Relaxed structures: amorphous SiO2/HfO2 with an oxide layer of 75% Mo and 25% Ac

Each slab has the added oxide between SiO2 below and HfO2 above. Learned potentials melted, quenched and relaxed it. DFT then relaxed only its middle, for up to 12 steps.

A slab (Ac2Hf24Mo6O117Si24), relaxed in r2SCAN:
173
Lattice="10.5 0 0 0 10.5 0 0 0 31" pbc="T T F"
O 2.996 5.014 5.275
O 5.246 6.572 5.616
O 5.366 3.873 5.676
Si 4.455 5.193 5.978
O 0.257 4.085 6.24
O 7.318 8.254 6.211
Si 1.819 4.564 6.343
O 7.016 1.911 6.415
O 10.146 8.079 6.565
Si 5.887 7.631 6.701
O 3.101 0.407 6.796
Si 5.922 2.995 6.936
O 2.465 3.141 6.864
O 1.563 6.036 7.006
Si 8.675 8.676 7.048
O 4.772 8.794 6.954
O 8.685 10.321 7.097
Si 8.118 1.306 7.449
Si 0.922 7.451 7.445
O 2.119 8.527 7.383
Si 3.167 1.871 7.544
Si 3.418 9.474 7.529
O 9.255 2.443 7.56
O 4.248 5.209 7.636
O 4.739 2.2 7.692
Si 10.026 3.853 7.693
O 6.521 4.073 8.027
O 9.201 5.213 8.094
O 6.17 6.789 8.074
Si 5.619 5.339 8.546
O 8.483 7.932 8.474
O 0.644 3.569 8.847
O 7.323 1.287 8.864
O 0.328 7.123 8.939
O 2.486 1.594 9
Si 9.276 6.598 8.992
O 3.622 9.763 9.132
Si 1.486 2.586 9.824
O 5.463 5.344 10.111
Si 6.829 0.944 10.344
O 8.865 6.262 10.517
O 5.25 0.568 10.596
O 0.459 1.626 10.631
Si 3.913 10.099 10.665
O 7.811 10.265 10.832
O 2.422 3.324 10.93
O 7.205 2.298 11.155
O 2.518 0.156 11.372
O 4.208 8.784 11.546
Si 0.978 0.533 11.704
Si 5.165 5.449 11.681
O 10.316 9.911 11.817
O 3.554 5.467 11.887
Si 8.857 6.691 12.1
Si 8.704 9.748 12.069
O 8.344 8.207 12.211
O 5.685 4.045 12.311
Si 2.631 4.203 12.267
O 5.694 6.827 12.307
Si 6.661 2.789 12.577
O 1.204 4.62 12.818
O 10.346 6.751 12.758
Si 4.955 8.177 12.86
O 8.014 5.67 12.984
O 0.985 1.244 13.198
O 5.945 1.498 13.287
O 5.998 9.332 13.297
O 8.234 0.081 13.405
O 7.806 3.199 13.638
O 3.377 3.506 13.565
Si 0.548 5.733 13.789
Si 6.666 0.156 13.888
O 4.07 7.83 14.147
O 9.974 4.796 14.641
Mo 8.155 4.687 14.747
O 5.873 4.872 14.826
O 1.47 6.462 14.848
Mo 1.083 0.831 14.99
Mo 4.397 3.975 15.072
O 1.806 9.774 15.233
O 6.488 0.173 15.499
O 7.972 6.417 15.576
O 2.012 2.05 15.784
O 4.835 2.49 15.794
O 10.053 0.793 15.867
Ac 2.928 7.662 16.071
O 8.026 3.859 16.227
O 3.465 4.814 16.328
O 3.956 0.256 16.857
Mo 5.661 0.494 17.156
Mo 8.119 6.601 17.425
O 7.981 0.843 17.561
O 8.155 8.278 17.569
Mo 9.665 0.746 17.91
O 5.608 1.999 18.138
O 0.181 2.23 18.083
Ac 3.027 2.553 18.092
O 9.641 5.979 18.128
O 0.063 9.703 18.059
O 6.584 6.012 18.161
O 5.863 9.595 18.171
O 1.637 4.038 19.713
O 1.598 7.636 19.736
O 9.458 0.754 19.841
O 4.271 3.976 19.811
O 4.374 7.627 19.909
O 1.519 0.722 19.955
O 4.188 0.816 19.951
O 6.77 0.629 20.128
O 6.789 4.107 20.06
O 9.624 4.136 20.109
O 6.855 7.722 20.077
O 9.634 7.697 20.093
Hf 0.258 5.922 20.155
Hf 5.789 5.942 20.193
Hf 0.462 9.315 20.194
Hf 0.37 2.475 20.338
Hf 5.697 9.375 20.346
Hf 5.712 2.386 20.375
Hf 3.023 4.173 21.435
Hf 3.006 7.592 21.374
Hf 2.95 0.662 21.503
Hf 8.217 4.154 21.537
O 1.843 5.869 21.531
Hf 8.264 7.689 21.549
Hf 8.214 0.643 21.562
O 1.901 9.338 21.624
O 1.872 2.474 21.733
O 7.141 5.924 21.727
O 4.409 5.846 21.848
O 7.144 2.396 21.855
O 9.672 5.924 21.926
O 4.39 9.433 21.911
O 7.125 9.407 21.869
O 9.698 9.519 21.881
O 9.659 2.327 21.961
O 4.414 2.442 21.97
O 3.264 0.674 23.624
O 8.515 0.674 23.613
O 3.265 4.152 23.622
O 8.516 4.151 23.614
O 3.278 7.662 23.619
O 8.529 7.662 23.609
O 0.545 0.664 23.819
O 5.793 0.664 23.818
O 0.546 4.157 23.82
O 5.794 4.157 23.818
O 0.556 7.661 23.81
O 5.804 7.662 23.806
Hf 4.677 2.411 24.11
Hf 9.929 2.41 24.103
Hf 4.689 5.91 24.101
Hf 9.942 5.909 24.096
Hf 4.689 9.412 24.102
Hf 9.941 9.411 24.094
Hf 2.019 0.662 25.21
Hf 7.272 0.663 25.202
Hf 2.021 4.157 25.209
Hf 7.272 4.157 25.202
Hf 2.027 7.659 25.203
Hf 7.279 7.66 25.194
O 0.871 2.41 25.632
O 3.315 2.413 25.591
O 6.124 2.412 25.631
O 8.566 2.412 25.582
O 0.882 5.913 25.627
O 3.323 5.91 25.573
O 6.134 5.915 25.623
O 8.573 5.909 25.565
O 0.881 9.407 25.626
O 3.323 9.413 25.575
O 6.135 9.409 25.624
O 8.574 9.414 25.563

A slab (Ac2Hf24Mo6O117Si24), relaxed in r2SCAN:
173
Lattice="10.5 0 0 0 10.5 0 0 0 31" pbc="T T F"
O 10.183 8.895 5.371
O 0.717 1.18 5.595
O 9.416 6.224 5.643
O 10.373 3.712 5.72
O 7.665 4.291 5.992
O 4.187 0.811 6.089
O 5.076 3.48 6.134
Si 9.2 7.764 6.137
Si 0.645 10.102 6.066
O 7.568 8.087 6.191
O 2.205 9.547 6.222
O 2.51 2.918 6.271
Si 9.216 4.729 6.296
Si 0.905 2.618 6.397
O 4.89 8.663 6.544
Si 3.995 2.358 6.663
Si 6.223 4.49 6.74
O 5.842 6.102 6.702
Si 3.746 9.859 6.763
Si 6.169 7.696 7
O 10.27 10.38 7.4
O 9.73 7.758 7.672
O 9.373 4.705 7.926
O 0.59 2.769 8.017
O 4.166 2.169 8.283
O 6.368 3.982 8.268
Si 9.988 9.17 8.414
O 3.679 10.112 8.383
O 6.127 0.39 8.565
O 6.428 7.874 8.623
Si 10.389 3.931 8.939
Si 4.596 0.791 9.046
O 0.977 9.071 9.034
O 8.571 9.499 9.091
Si 7.239 10.307 9.684
Si 6.091 4.445 9.837
O 9.453 3.006 9.866
O 0.822 4.715 9.942
O 2.045 6.857 10.149
O 6.162 6.044 10.171
Si 6.748 7.578 10.197
Si 1.594 8.403 10.335
O 4.598 4.039 10.358
O 4.343 0.908 10.613
O 7.782 1.052 10.559
O 6.436 9.181 10.597
O 7.105 3.606 10.765
Si 8.335 2.553 10.931
Si 1.532 5.628 11.037
O 2.882 8.977 11.11
O 7.931 7.372 11.334
O 0.295 8.504 11.311
Si 4.089 4.091 11.903
O 2.579 4.751 11.866
Si 4.125 1.085 12.201
O 0.544 6.121 12.274
O 9.004 2.654 12.379
O 3.709 2.603 12.47
Si 0.342 7.713 12.715
Si 2.946 9.127 12.737
O 2.863 0.253 12.85
O 5.462 0.532 12.926
O 5.064 4.777 12.918
Si 7.916 7.574 12.975
O 4.372 8.671 13.341
O 1.711 8.296 13.422
O 7.026 8.877 13.399
O 9.463 7.917 13.472
Ac 0.285 3.313 13.669
Si 5.655 9.628 13.748
O 7.477 6.279 13.755
O 0.544 1.228 14.909
O 7.423 2.204 14.902
Ac 6.29 4.696 14.859
O 9.229 4.261 15.343
O 5.593 10.001 15.328
O 1.634 4.494 15.421
O 4.467 2.155 15.623
O 4.081 5.73 15.568
O 2.973 10.309 15.826
O 0.332 8.948 15.899
Mo 1.166 0.001 16.043
O 8.546 10.175 16.104
Mo 7.894 1.338 16.328
Mo 4.603 0.703 16.491
Mo 2.725 5.298 16.551
O 9.212 6.52 16.75
O 6.209 6.916 16.728
Mo 9.28 4.74 17.061
Hf 9.135 8.469 17.124
O 9.05 2.319 17.151
O 6.37 1.166 17.29
O 2.027 6.862 17.321
O 0.869 0.527 17.635
O 3.379 4.254 17.78
O 7.692 4.487 17.822
O 0.288 4.482 17.922
O 4.809 9.118 17.906
O 3.888 1.002 18.073
Mo 5.823 7.646 18.223
O 7.441 8.729 18.395
O 10.231 8.678 18.588
O 4.152 6.685 18.758
Si 2.567 7.153 18.881
O 2.456 8.682 19.385
O 6.477 6.422 19.533
O 9.24 5.868 19.801
O 1.998 5.959 19.788
Hf 3.992 10.199 19.787
O 9.131 0.331 19.931
O 5.814 0.754 19.874
O 9.222 3.29 19.869
O 5.662 3.73 19.851
O 2.178 0.614 19.983
O 2.144 3.43 19.969
Hf 0.539 9.864 20.031
Hf 7.574 4.514 20.081
Hf 3.814 4.57 20.089
Hf 0.402 4.516 20.229
Hf 7.329 9.906 20.265
O 5.362 8.72 20.393
O 0.219 8.428 21.251
Hf 9.222 1.878 21.408
Hf 5.68 2.094 21.433
O 7.704 8.297 21.366
Hf 2.161 1.983 21.464
Hf 5.914 7.088 21.47
Hf 9.392 7.053 21.45
O 3.934 3.125 21.62
O 7.461 3.062 21.575
O 4.326 5.848 21.578
O 4.02 0.524 21.75
O 0.405 3.034 21.69
O 0.435 0.557 21.829
O 7.458 5.728 21.827
O 7.432 0.561 21.907
O 0.27 5.627 21.895
O 2.225 1.688 23.528
O 5.725 1.686 23.528
O 9.231 1.69 23.53
O 2.224 6.938 23.526
O 5.728 6.934 23.524
O 9.236 6.94 23.527
O 2.222 4.41 23.725
O 5.724 4.408 23.721
O 9.226 4.411 23.721
O 2.226 9.661 23.728
O 5.725 9.658 23.722
O 9.227 9.661 23.726
Hf 0.476 0.276 24.014
Hf 3.975 0.274 24.013
Hf 7.475 0.273 24.013
Hf 0.474 5.527 24.011
Hf 3.973 5.523 24.007
Hf 7.474 5.523 24.009
Hf 2.221 2.938 25.113
Hf 5.722 2.937 25.113
Hf 9.225 2.94 25.113
Hf 2.226 8.187 25.113
Hf 5.725 8.184 25.111
Hf 9.228 8.189 25.115
O 0.475 1.646 25.486
O 3.973 1.641 25.486
O 7.471 1.641 25.485
O 0.471 4.088 25.54
O 3.974 4.082 25.534
O 7.473 4.084 25.536
O 0.475 6.894 25.487
O 3.977 6.889 25.48
O 7.476 6.891 25.48
O 0.477 9.336 25.543
O 3.977 9.331 25.538
O 7.474 9.333 25.539

A slab (Ac2Hf24Mo6O117Si24), relaxed in r2SCAN:
173
Lattice="10.5 0 0 0 10.5 0 0 0 31" pbc="T T F"
O 1.71 0.561 5.41
O 2.025 3.406 5.538
O 8.828 3.955 5.849
O 2.77 6.049 5.8
O 9.518 6.581 5.79
O 4.935 7.755 5.913
O 2.35 8.626 5.918
O 10.242 9.147 5.884
Si 1.447 2 6.131
O 10.325 1.927 6.254
Si 1.227 9.735 6.253
O 7.623 1.511 6.359
Si 3.375 7.465 6.368
Si 2.111 4.739 6.514
O 7.717 8.217 6.465
Si 8.882 2.516 6.626
Si 9.522 5.212 6.633
Si 9.323 7.994 6.572
Si 6.15 8.318 6.884
O 0.576 4.932 7.012
O 5.924 9.937 6.977
Si 6.875 0.625 7.525
O 2.175 1.933 7.588
O 3.033 4.495 7.809
O 1.116 10.161 7.843
O 8.635 5.38 8
O 3.365 7.484 7.994
O 9.944 7.774 8.078
O 8.842 2.826 8.223
O 5.944 7.46 8.264
O 8.086 10.448 8.37
O 5.98 1.523 8.517
Si 1.67 0.915 8.741
Si 8.258 4.146 8.975
Si 4.543 7.228 9.083
O 6.67 3.954 9.198
Si 3.254 4.439 9.396
O 0.632 1.905 9.636
Si 10.256 8.015 9.632
Si 5.742 2.665 9.653
O 4.215 3.167 9.73
O 2.722 0.388 9.823
O 4.139 5.778 9.753
Si 8.473 10.284 9.921
O 9.898 9.555 9.998
O 9.451 4.123 10.128
O 1.776 4.255 10.104
O 1.269 7.797 10.21
O 4.593 8.299 10.257
Si 0.417 3.349 10.392
O 9.307 7.055 10.552
O 8.556 1.181 10.734
O 7.355 9.352 10.654
O 6.173 2.118 11.121
Si 2.669 0.39 11.468
Si 1.566 8.186 11.788
Si 4.384 8.637 11.812
Si 7.509 1.614 11.907
O 1.505 9.803 11.934
O 4.071 10.21 11.934
O 0.193 3.324 12.043
O 2.453 1.782 12.162
Si 9.365 7.015 12.175
O 3.069 7.765 12.282
Si 7.188 9.176 12.267
O 0.389 7.435 12.646
O 5.78 8.441 12.613
O 8.141 2.885 12.697
O 9.028 5.504 12.674
O 7.247 0.247 12.802
O 8.347 8.141 12.781
Si 9.398 3.915 12.915
O 9.799 0.132 14.255
Ac 1.539 2.201 14.262
O 5.027 5.471 14.315
O 9.967 3.816 14.411
O 2.577 10.311 14.911
O 2.29 5.454 14.975
O 3.793 3.11 15.18
Mo 3.901 4.847 15.412
O 0.513 8.429 15.845
O 8.246 8.879 15.895
Mo 9.414 10.293 15.888
Ac 0.111 5.426 16.194
Mo 2.002 9.309 16.186
O 3.35 7.911 16.292
O 0.627 0.45 16.536
O 8.723 1.306 16.498
O 1.095 3.276 16.504
O 6.268 7.264 16.83
O 4.389 5.5 17.13
Mo 4.662 7.463 17.521
Hf 10.364 2.259 17.616
Hf 8.006 8.035 17.778
O 9.377 3.983 17.878
O 2.325 9.748 17.877
O 9.216 6.572 18.064
O 4.987 9.108 18.109
O 9.272 9.591 18.068
O 1.798 5.641 18.41
O 1.331 2.086 19.137
O 4.32 6.857 19.302
O 9.508 1.685 19.413
O 7.035 6.362 19.433
O 7.031 3.833 19.491
Hf 8.727 5.004 19.534
O 7.236 8.925 19.508
Hf 2.154 0.321 19.601
O 3.981 1.268 19.558
O 7.01 0.963 19.71
O 3.62 4.078 19.669
Hf 5.467 5.019 19.919
Hf 8.775 10.377 19.88
Mo 1.975 4.954 19.986
Hf 5.396 10.242 19.998
O 0.228 4.431 20.089
O 0.375 7.151 20.235
O 3.482 9.361 20.165
O 0.37 9.876 20.257
Hf 7.195 2.425 21.12
Hf 0.085 2.474 21.059
Hf 3.721 2.457 21.197
O 8.854 3.548 21.24
Hf 7.263 7.525 21.155
Hf 3.823 7.761 21.224
O 2.452 6.102 21.316
O 1.951 3.5 21.418
O 5.442 3.569 21.388
Mo 0.275 8.376 21.381
O 5.573 8.784 21.428
O 8.685 6.139 21.493
O 8.902 8.844 21.459
O 2.011 1.003 21.555
O 5.454 6.232 21.571
O 5.372 0.998 21.662
O 8.922 1.02 21.673
O 1.946 8.593 21.934
O 0.175 7.365 23.249
O 0.17 2.119 23.253
O 3.676 2.115 23.259
O 7.177 2.122 23.264
O 3.685 7.364 23.254
O 7.192 7.37 23.258
O 0.178 10.091 23.443
O 3.684 10.088 23.446
O 0.18 4.837 23.45
O 3.682 4.836 23.454
O 7.181 4.843 23.461
O 7.182 10.092 23.453
Hf 1.929 0.704 23.732
Hf 5.432 0.707 23.744
Hf 8.929 0.711 23.738
Hf 1.931 5.95 23.736
Hf 5.432 5.955 23.743
Hf 8.934 5.958 23.74
Hf 0.177 3.366 24.842
Hf 3.677 3.365 24.846
Hf 0.182 8.619 24.832
Hf 3.683 8.617 24.837
Hf 7.187 8.62 24.843
Hf 7.179 3.372 24.85
O 1.922 2.07 25.207
O 5.425 2.073 25.22
O 8.93 2.077 25.216
O 1.931 7.322 25.202
O 5.437 7.323 25.213
O 8.941 7.326 25.215
O 1.929 4.513 25.27
O 5.426 4.516 25.274
O 8.931 4.521 25.271
O 1.932 9.764 25.257
O 5.432 9.764 25.267
O 8.934 9.77 25.264

A slab (Ac2Hf24Mo6O117Si24), relaxed in r2SCAN:
173
Lattice="10.5 0 0 0 10.5 0 0 0 31" pbc="T T F"
O 8.546 9.016 5.364
O 9.991 1.163 5.561
O 8.214 6.169 5.594
O 1.482 3.083 5.989
O 9.409 3.753 6.007
Si 7.879 7.685 6.128
Si 9.007 10.452 6.116
O 6.736 4.058 6.19
O 7.59 0.715 6.332
O 2.165 5.665 6.273
O 6.249 7.796 6.283
Si 10.462 2.546 6.35
Si 8.198 4.75 6.437
O 4.088 3.887 6.61
O 3.49 7.952 6.576
Si 2.477 4.132 6.757
O 5.176 10.099 6.799
Si 4.969 8.501 7.021
Si 5.566 3.624 7.238
Si 2.273 7.023 7.171
O 0.841 7.789 7.22
Si 6.334 0.602 7.351
O 9.816 9.944 7.441
O 5.664 2.043 7.551
O 8.616 7.689 7.565
O 10.492 2.224 7.933
Si 10.016 8.405 7.942
O 8.33 4.993 8.053
O 2.137 4.033 8.342
O 5.89 4.426 8.637
O 4.992 8.235 8.61
O 6.987 0.029 8.716
O 2.608 6.528 8.696
O 2.118 1.315 9.333
Si 7.31 4.896 9.318
Si 0.558 1.853 9.385
Si 2.219 5.2 9.48
O 10.322 8.433 9.515
Si 5.724 9.506 9.501
O 10.185 0.595 9.859
O 4.325 10.289 9.95
O 0.755 5.453 10.118
O 7.686 3.476 10.157
Si 2.845 0.347 10.43
O 7.406 6.049 10.443
O 0.285 2.971 10.527
Si 0.051 9.685 10.518
O 3.226 4.834 10.697
O 6.657 9.006 10.72
O 1.673 9.759 10.881
O 7.559 0.882 11.144
Si 7.169 2.438 11.288
O 5.541 2.52 11.282
Si 0.252 4.417 11.264
O 9.345 9.516 11.6
Si 7.745 9.864 11.626
O 3.162 1.286 11.712
O 9.36 4.949 11.818
Si 8.038 5.875 11.973
Si 4.367 2.164 12.323
Si 2.924 4.758 12.311
O 1.345 4.415 12.467
O 8.454 7.269 12.659
O 7.806 2.733 12.758
O 3.8 3.542 12.941
O 6.998 5.137 12.97
O 3.285 6.167 12.995
O 7.274 9.499 13.157
O 5.054 1.188 13.453
O 4.296 8.54 13.586
Si 8.135 8.28 13.911
Si 3.284 7.316 14.129
Mo 7.581 3.813 14.283
O 1.743 7.942 14.269
Mo 4.811 10.127 14.426
O 9.428 9.073 14.556
O 9.097 4.321 14.761
O 7.396 7.515 15.105
O 7.235 2.285 15.34
O 3.387 10.399 15.355
O 6.299 4.524 15.481
O 6.065 10.036 15.541
O 9.934 6.827 15.63
O 3.771 6.851 15.551
Mo 0.437 8.278 15.577
O 4.252 2.567 16.072
O 0.702 10.062 16.116
Mo 5.825 3.039 16.625
O 1.2 2.446 16.812
Hf 8.176 7.218 16.942
O 1.666 7.869 16.942
Ac 8.603 0.393 17.086
O 3.007 4.63 17.105
Hf 2.448 9.999 17.329
O 0.227 5.111 17.532
Hf 3.32 6.598 17.513
O 9.746 8.425 17.493
O 6.44 1.605 17.625
Mo 2.6 2.925 17.631
O 9.121 2.871 17.581
O 7.139 8.709 17.643
O 7.886 5.426 17.835
O 3.934 8.731 17.805
O 3.3 1.19 17.998
O 5.462 3.95 18.078
Mo 9.43 4.411 18.374
O 5.09 6.448 18.354
Hf 5.617 8.442 19.026
O 1.427 9.776 18.978
Hf 0.454 7.947 19.189
O 2.205 3.302 19.31
O 2.193 6.83 19.295
O 8.16 0.465 19.411
O 9.625 6.49 19.623
O 5.448 10.33 19.639
O 7.37 3.449 19.732
Hf 6.188 5.198 19.743
Hf 6.324 1.582 19.767
O 6.97 7.059 19.86
O 10.027 3.96 20.019
O 4.643 2.306 20.541
O 4.51 8.11 20.672
O 9.848 8.772 20.692
O 4.528 5.141 20.805
Ac 3.216 10.422 20.811
Hf 3.127 3.468 21.222
Hf 3.1 6.847 21.208
Hf 8.453 7.138 21.186
Hf 8.818 10.44 21.243
Hf 8.699 3.178 21.316
O 9.846 1.599 21.445
O 7.263 1.602 21.643
O 7.574 5.217 21.591
O 2.142 1.842 21.747
O 2.038 5.14 21.735
O 1.967 8.441 21.656
O 7.479 8.82 21.738
O 3.281 3.432 23.346
O 3.283 6.93 23.344
O 3.282 10.428 23.344
O 8.531 3.433 23.353
O 8.534 6.929 23.352
O 8.534 10.43 23.353
O 0.753 3.435 23.541
O 6.005 3.436 23.544
O 0.755 6.934 23.543
O 6.007 6.936 23.546
O 0.754 10.435 23.544
O 6.006 10.437 23.544
Hf 1.868 1.686 23.828
Hf 7.12 1.686 23.836
Hf 1.869 5.185 23.829
Hf 7.121 5.185 23.838
Hf 1.87 8.684 23.829
Hf 7.122 8.686 23.837
Hf 4.534 3.434 24.93
Hf 9.786 3.434 24.935
Hf 4.534 6.935 24.931
Hf 9.786 6.934 24.935
Hf 4.533 10.434 24.929
Hf 9.786 10.434 24.936
O 3.239 1.683 25.299
O 8.49 1.686 25.309
O 3.241 5.186 25.301
O 8.491 5.186 25.311
O 3.24 8.682 25.302
O 8.492 8.682 25.31
O 0.432 1.686 25.357
O 5.68 1.685 25.357
O 0.433 5.184 25.355
O 5.68 5.184 25.358
O 0.432 8.686 25.356
O 5.68 8.687 25.357

A slab (Ac2Hf24Mo6O117Si24), relaxed in r2SCAN:
173
Lattice="10.5 0 0 0 10.5 0 0 0 31" pbc="T T F"
O 1.194 2.421 5.411
O 9.444 0.815 5.77
O 3.773 2.955 5.836
O 1.853 4.984 5.793
O 1.628 7.661 5.889
O 5.391 8.342 6.045
Si 2.246 3.444 6.129
O 3.962 6.274 6.115
O 7.312 9.922 6.069
O 5.031 0.62 6.185
Si 0.433 1.247 6.233
O 1.341 10.381 6.19
O 9.752 8.802 6.359
Si 2.404 6.354 6.484
O 6.418 5.698 6.616
Si 0.856 8.887 6.627
Si 8.786 10.09 6.622
Si 4.861 2.137 6.743
Si 5.823 9.786 6.658
O 6.269 3.005 6.755
Si 5.295 6.881 6.758
Si 6.443 4.4 7.608
O 0.125 1.775 7.736
O 2.088 3.343 7.728
O 2.34 6.485 8.113
O 1.108 8.76 8.225
O 8.699 10.322 8.238
O 4.353 1.982 8.294
O 5.719 9.681 8.287
O 5.27 7.155 8.36
O 5.158 4.375 8.604
O 7.704 4.504 8.639
Si 0.986 2.712 8.716
Si 1.553 7.498 9.126
Si 5.941 8.342 9.216
O 0.121 3.906 9.363
O 7.545 8.184 9.394
Si 4.827 2.936 9.64
Si 8.326 9.622 9.627
O 0.319 6.569 9.742
O 1.554 1.786 9.874
Si 7.746 4.306 10.211
O 7.364 0.178 10.38
Si 0.147 5.113 10.423
O 2.386 7.999 10.405
O 3.641 3.65 10.533
O 5.091 1.464 10.576
O 5.295 9.038 10.55
O 9.591 9.326 10.561
O 6.482 3.562 10.725
Si 5.836 0.091 10.933
O 9.03 4.921 10.943
Si 1.571 1.246 11.385
O 1.389 4.829 11.443
O 2.527 10.458 11.37
Si 2.257 8.907 11.749
Si 2.683 3.866 11.818
O 0.101 0.832 11.924
Si 10.006 9.82 12.055
O 2.102 2.437 12.324
O 7.385 7.611 12.389
O 0.759 8.833 12.414
O 6.091 10.3 12.565
O 3.395 8.5 12.779
O 3.514 4.425 13.101
O 8.745 9.862 13.063
Mo 6.948 8.871 13.397
O 10.215 4.385 14.035
O 4.811 2.29 14.193
O 5.444 8.166 14.198
Si 3.883 8.789 14.303
Si 4.301 3.804 14.385
O 9.024 1.668 14.465
O 5.689 4.729 14.556
O 4.143 10.348 14.661
O 7.81 8.907 15.086
Mo 10.079 3.112 15.157
Si 5.045 1.061 15.26
O 2.907 8.079 15.287
Mo 8.62 0.105 15.367
O 6.64 0.686 15.38
O 10.279 9.912 15.406
O 1.201 2.509 15.647
O 3.528 4.011 15.783
O 7.776 6.302 15.858
Mo 6.143 5.529 16.145
O 9.158 3.647 16.485
O 4.908 6.607 16.606
O 4.465 1.516 16.715
O 10.335 6.016 16.663
Ac 2.392 6.292 16.705
O 8.771 0.449 17.096
Hf 2.657 2.509 17.176
Mo 8.893 6.59 17.391
Hf 0.361 9.782 17.43
O 6.385 4.441 17.46
O 9.332 8.254 17.598
O 1.533 0.859 17.711
O 1.795 4.197 17.792
O 1.473 8.258 17.827
O 6.954 7.554 18.05
Ac 6.72 1.072 18.78
O 8.523 5.709 18.928
O 2.917 2.455 19.284
O 8.099 2.925 19.335
O 2.928 6.303 19.352
O 5.298 9.353 19.35
O 0.027 9.921 19.428
O 5.447 2.976 19.454
O 7.833 9.538 19.504
O 0.423 6.184 19.591
O 0.364 2.707 19.705
Mo 6.63 8.127 19.688
O 2.628 9.718 19.725
Hf 1.55 4.427 19.784
Hf 6.805 4.419 19.802
O 5.813 6.26 19.761
Hf 1.548 0.972 19.941
Hf 1.66 7.899 19.904
O 8.118 7.694 20.934
Hf 4.218 2.652 21.024
Hf 9.31 2.705 20.995
Hf 9.484 6.146 21.045
Hf 4.205 6.178 21.029
Hf 9.261 9.771 21.042
O 8.256 0.979 21.053
O 3.044 4.415 21.129
Hf 4.116 9.759 21.1
O 5.446 0.903 21.346
O 8.222 4.543 21.276
O 2.942 1.038 21.41
O 3.047 7.867 21.377
O 0.208 8.002 21.438
O 0.225 0.852 21.526
O 5.54 4.414 21.52
O 0.266 4.488 21.506
O 5.557 8.05 21.463
O 9.611 9.703 23.15
O 4.362 2.7 23.153
O 9.612 2.701 23.151
O 4.36 6.203 23.152
O 9.61 6.203 23.15
O 4.36 9.7 23.15
O 1.64 2.694 23.347
O 6.889 2.695 23.348
O 1.639 6.193 23.347
O 6.889 6.193 23.349
O 1.639 9.694 23.347
O 6.889 9.694 23.346
Hf 0.526 0.944 23.636
Hf 5.776 0.943 23.635
Hf 0.526 4.444 23.635
Hf 5.777 4.445 23.637
Hf 0.527 7.944 23.633
Hf 5.776 7.944 23.635
Hf 3.112 2.693 24.737
Hf 8.363 2.695 24.737
Hf 3.111 6.193 24.736
Hf 8.363 6.194 24.735
Hf 3.112 9.692 24.735
Hf 8.362 9.694 24.736
O 4.408 0.946 25.107
O 9.658 0.949 25.109
O 4.407 4.448 25.108
O 9.658 4.449 25.105
O 4.407 7.949 25.108
O 9.658 7.949 25.106
O 1.967 0.943 25.161
O 7.217 0.944 25.16
O 1.966 4.443 25.162
O 7.217 4.444 25.164
O 1.967 7.942 25.159
O 7.218 7.944 25.161
